Relaxed crystal structures

As2OS2 (P4/nmm), relaxed in HSE06+D3:
{"group": "P4/nmm", "origin": 2, "cell": {"a": 3.534, "c": 12.723}, "sites": [["As", "2c", 0.25, 0.25, 0.0886], ["As", "2c", 0.25, 0.25, 0.6372], ["O", "2a", 0.75, 0.25, 0], ["S", "2c", 0.25, 0.25, 0.3873], ["S", "2c", 0.25, 0.25, 0.8107]]}
